Relaxed structures: amorphous Ge32S45.6Te22.4

A learned potential made each cell by melting and quenching, and set its density. DFT then relaxed only the atoms.

A cell of the glass (Ge26S37Te18), relaxed in r2SCAN-D3:
81
Lattice="13.5587 0 0 0 13.5587 0 0 0 13.5587" pbc="T T T"
Te 12.356 5.418 0.025
Te 8.183 5.022 0.098
S 12.972 12.507 0.309
Ge 12.602 1.142 0.382
Ge 1.672 12.383 0.516
Ge 10.304 3.689 0.79
Ge 0.934 9.008 0.876
S 9.642 11.766 0.936
Ge 7.616 12.652 1.057
S 2.246 7.224 1.161
Ge 1.542 2.132 1.287
S 5.68 11.628 1.412
S 2.897 0.411 1.559
Ge 0.985 5.458 1.636
S 2.637 3.988 1.785
S 12.503 8.982 1.912
S 2.069 10.638 1.858
Ge 11.925 6.865 2.264
S 13.187 1.916 2.396
S 7.928 0.601 2.662
S 10.37 3.397 2.972
S 9.903 7.107 3.027
S 5.261 8.531 2.968
Ge 5.945 10.56 3.361
S 13.37 5.708 3.518
S 7.149 4.98 3.573
Ge 9.309 5.107 3.992
S 8.103 10.611 3.997
S 10.872 12.69 4.204
Ge 8.613 12.759 4.256
Te 4.754 2.318 4.451
Te 2.249 1.447 5.05
S 4.112 5.82 5.126
Ge 4.567 8.235 5.219
Te 4.474 11.42 5.337
Ge 6.262 5.776 5.541
Ge 5.626 0.193 5.763
S 7.854 0.17 6.083
S 6.765 7.825 6.055
Te 0.126 7.945 6.195
Ge 11.579 12.656 6.311
Te 9.958 4.754 6.429
S 13.531 11.599 6.355
S 11.773 1.297 6.708
S 0.449 4.199 6.717
Ge 2.184 2.815 7.265
Te 7.125 4.144 7.405
S 10.133 11.616 7.609
Ge 0.731 6.045 7.882
Ge 0.074 9.915 7.915
Ge 4.563 3.238 8.095
Ge 11.116 7.575 8.092
Te 4.787 0.609 8.215
Ge 12.775 1.625 8.687
S 1.382 1.392 8.857
Te 2.363 10.652 8.869
Te 2.757 6.821 9.312
Te 8.462 1.183 9.443
S 7.456 8.601 9.393
S 12.156 9.335 9.43
Ge 10.285 12.918 9.401
S 12.5 5.962 9.471
Te 11.438 3.72 9.742
S 12.308 13.461 10.088
Te 9.211 7.359 10.408
S 5.844 11.609 10.359
Te 4.342 3.11 10.763
Te 7.858 4.944 10.896
S 9.315 11.505 10.882
Ge 7.537 12.904 11.03
Te 2.23 4.831 11.1
Ge 6.494 9.614 11.187
Ge 2.412 10.159 11.424
Te 4.306 8.444 12.006
S 2.756 12.248 12.152
S 0.493 9.307 12.262
S 0.688 2.134 12.769
S 7.102 0.442 12.893
Ge 9.906 10.11 12.93
S 7.646 9.44 13.037
S 10.559 1.723 13.296

A cell of the glass (Ge26S37Te18), relaxed in r2SCAN-D3:
81
Lattice="13.5587 0 0 0 13.5587 0 0 0 13.5587" pbc="T T T"
Te 11.364 3.612 0.186
Te 0.086 13.487 0.345
Ge 7.973 1.891 0.768
Ge 7.181 4.282 0.796
Ge 0.078 2.485 0.882
Te 2.749 13.462 0.935
Ge 12.098 5.908 1.128
S 5.083 3.801 1.233
S 0.758 6.153 1.243
Te 9.266 10.2 1.264
S 9.695 0.568 1.435
S 3.767 7.203 1.451
S 6.421 1.021 2.129
Te 7.909 6.298 2.303
S 2.117 10.055 2.367
S 7.521 11.275 2.498
Ge 8.148 13.38 2.863
Ge 2.62 12.101 3.159
Ge 4.827 4.802 3.332
S 11.685 6.357 3.271
Ge 3.288 8.389 3.257
Te 0.323 3.059 3.391
S 10.036 3.079 3.634
Ge 9.796 5.279 3.739
Te 3.006 2.753 3.962
S 5.271 8.972 4.096
S 11.419 10.945 4.338
S 4.522 12.524 4.285
S 0.78 12.584 4.322
S 2.19 7.033 4.614
Ge 0.059 10.297 4.91
S 8.653 0.154 5.014
S 8.581 9.043 5.096
Ge 8.634 2.407 5.262
Te 6.107 3.167 5.355
Ge 4.736 10.643 5.506
S 9.366 5.824 5.841
Ge 10.394 9.935 5.976
S 12.788 4.616 6.21
Ge 3.449 7.595 6.466
S 2.797 10.291 6.451
Te 6.046 6.124 6.613
Ge 1.772 12.53 6.666
S 11.675 8.263 6.778
S 12.794 0.659 6.877
Ge 7.221 8.641 6.88
Te 2.578 2.337 7.102
Ge 10.714 4.564 7.089
S 6.307 10.788 7.057
S 9.661 2.594 7.291
S 0.095 10.922 7.432
S 10.005 11.478 7.601
Ge 0.723 4.103 7.835
Ge 12.007 12.356 7.865
Te 1.945 6.4 8.418
Ge 10.616 7.788 8.663
S 8.508 8.563 8.812
Ge 13.443 1.079 9.011
S 10.64 5.59 9.095
Ge 4.713 5.803 9.115
S 4.822 8.18 9.429
Te 2.365 0.795 9.543
S 12.99 3.212 9.472
S 12.076 13.14 9.973
S 11.845 8.929 10.228
Te 7.212 11.078 10.684
S 13.362 5.73 11.288
Ge 5.787 8.732 11.321
Te 7.496 1.511 11.702
Te 7.289 4.872 11.78
Te 5.606 13.107 11.806
Ge 12.804 7.772 11.887
S 3.237 6.215 12.043
Te 7.856 7.535 12.258
Te 9.382 11.436 12.424
S 0.922 9.146 12.577
S 4.32 9.796 12.644
Ge 1.358 5.295 12.836
S 1.702 3.135 12.981
Ge 2.89 8.144 13.124
S 11.215 7.578 13.474

A cell of the glass (Ge26S37Te18), relaxed in r2SCAN-D3:
81
Lattice="13.5587 0 0 0 13.5587 0 0 0 13.5587" pbc="T T T"
S 2.943 9.962 0.252
S 10.368 4.435 0.529
S 7.644 11.728 0.732
Te 8.283 3.057 0.86
S 2.006 3.812 0.99
Te 1.583 13.263 1.192
Te 5.316 1.563 1.375
Ge 3.88 11.886 1.436
S 10.999 12.481 1.644
Te 10.247 8.547 2.165
Ge 12.096 4.237 2.449
Te 3.384 6.392 3.055
S 11.836 2.042 3.185
Te 7.543 8.512 3.173
Ge 10.906 10.804 3.162
S 13.208 7.258 3.27
Te 1.828 0.754 3.733
Ge 4.082 2.04 3.71
S 10.455 4.996 3.943
S 13.04 10.795 3.906
Ge 4.873 8.592 4.004
Te 3.028 10.562 4.11
S 6.712 4.814 4.301
Ge 4.535 4.438 4.481
Ge 1.235 6.442 4.559
Ge 10.579 2.942 4.735
S 9.689 11.667 4.824
S 0.855 4.278 4.946
Ge 12.964 8.806 4.911
S 8.675 1.774 4.976
Ge 7.065 6.884 5.23
S 5.388 1.063 5.306
S 11.082 8.36 6.001
S 5.219 7.806 6.118
S 1.14 8.019 6.154
Ge 10.193 10.33 6.556
S 4.097 4.55 6.68
Te 3.669 11.209 6.731
Ge 3.95 0.266 6.824
Ge 2.015 3.819 6.841
S 8.502 6.357 6.868
Te 1.56 1.273 7.215
Ge 8.92 1.972 7.172
Te 11.275 2.983 7.251
S 8.054 10.007 7.276
Te 0.165 11.19 7.543
S 7.242 3.158 8.12
S 11.344 11.382 8.147
S 8.524 0.068 8.309
Ge 8.077 8.034 8.29
S 1.018 4.839 8.557
S 4.779 0.342 8.932
Ge 6.81 1.226 9.105
Te 2.417 6.717 9.182
S 6.246 7.603 9.464
S 9.818 7.975 9.732
S 3.014 9.914 9.994
Ge 0.558 9.991 9.978
Ge 7.349 5.946 10.696
S 7.475 10.782 10.717
S 9.956 3.097 10.851
S 6.664 1.506 11.347
Ge 8.961 9.238 11.386
Te 0.73 12.37 11.518
S 2.601 2.199 11.671
S 13.198 4.707 11.81
Te 2.63 6.328 11.826
Ge 2.885 11.127 11.816
S 9.997 13.508 11.953
Ge 8.71 1.761 12.158
S 4.702 12.447 12.251
Ge 11.494 3.423 12.421
S 10.698 10.23 12.354
Te 5.074 5.263 12.626
Ge 6.344 10.954 12.621
Ge 0.861 3.076 12.775
Te 7.959 7.471 12.997
S 12.711 1.71 13.197
Ge 3.782 3.065 13.379
Te 5.269 8.738 13.439
Ge 9.717 11.911 13.486

A cell of the glass (Ge26S37Te18), relaxed in r2SCAN-D3:
81
Lattice="13.5587 0 0 0 13.5587 0 0 0 13.5587" pbc="T T T"
Ge 3.062 2.856 0.128
Te 0.135 6.697 0.071
Ge 0.61 10.086 0.127
Te 13.427 12.702 0.108
Te 7.023 12.161 0.351
S 9.837 4.887 1.087
Ge 5.482 0.518 1.208
Te 9.741 12.774 1.781
S 6.811 2.064 2.068
S 6.097 5.626 2.231
S 3.229 3.101 2.362
Ge 13.256 5.693 2.443
S 5.17 9.204 2.363
S 8.762 8.271 2.502
Ge 5.906 11.291 2.566
S 12.797 3.575 2.691
Ge 5.35 3.578 2.795
Ge 9.711 6.274 2.828
S 4.449 12.947 2.859
S 11.718 7.085 3.312
Ge 6.95 8.779 3.684
Te 1.27 9.109 3.828
S 1.451 6.176 3.869
Te 11.773 13.435 3.912
S 1.159 11.573 3.961
S 7.405 10.907 4.22
Ge 6.787 5.593 4.358
S 8.953 5.15 4.6
Te 9.72 1.351 4.963
S 5.549 3.869 5.02
Te 12.636 3.366 5.173
S 6.363 7.521 5.406
S 11.303 9.933 5.721
S 4.318 10.779 5.704
Ge 0.542 5.452 5.789
Ge 2.309 11.769 5.856
Ge 13.362 9.043 6.004
S 2.712 0.401 6.153
Ge 11.471 12.096 6.363
Te 6.566 0.485 6.527
S 12.95 7.03 6.906
Ge 9.066 13.089 6.937
S 2.229 4.745 7.079
Ge 5.355 11.925 7.337
Te 1.106 10.452 7.787
Te 7.565 10.524 7.817
S 12.875 2.628 8.001
Ge 13.218 0.274 8.236
Ge 2.187 0.369 8.359
Te 4.706 7.89 8.648
Ge 1.187 3.639 8.729
S 9.589 0.601 8.995
Te 6.79 6.255 9.242
S 10.802 11.001 9.322
S 2.781 2.269 9.424
S 6.635 2.654 9.506
Te 3.88 12.233 9.495
Ge 7.26 0.431 9.961
S 10.348 7.675 10.091
S 0.374 5.063 10.277
S 12.925 0.134 10.469
Te 7.248 10.442 10.532
Ge 10.846 12.881 10.518
S 3.271 7.564 10.573
Ge 8.182 7.975 10.646
Ge 11.343 9.49 10.919
Te 0.309 9.332 11.069
S 9.42 4.524 11.197
Ge 7.655 3.121 11.381
S 8.187 1.091 12.076
Ge 1.205 4.697 12.312
S 3.449 4.669 12.46
Te 4.239 8.354 12.644
S 6.568 4.34 12.893
S 8.086 7.655 12.877
S 10.47 10.032 12.918
S 4.218 1.07 13.017
Ge 8.477 5.487 12.982
Te 3.171 10.825 13.114
Ge 10.95 12.211 13.068
S 0.891 2.655 13.218
